Relaxed structures: bilayer SnSe

The layers stand free in vacuum.

One layer alone (2 Se and 2 Sn atoms), relaxed in r2SCAN+rVV10:
4
Lattice="4.139 0 0 0 4.5408 0 0 0 25.92" pbc="T T F"
Sn 3.104 2.715 14.372
Se 1.035 0.045 14.639
Se 3.104 2.315 17.036
Sn 1.035 0.444 17.303
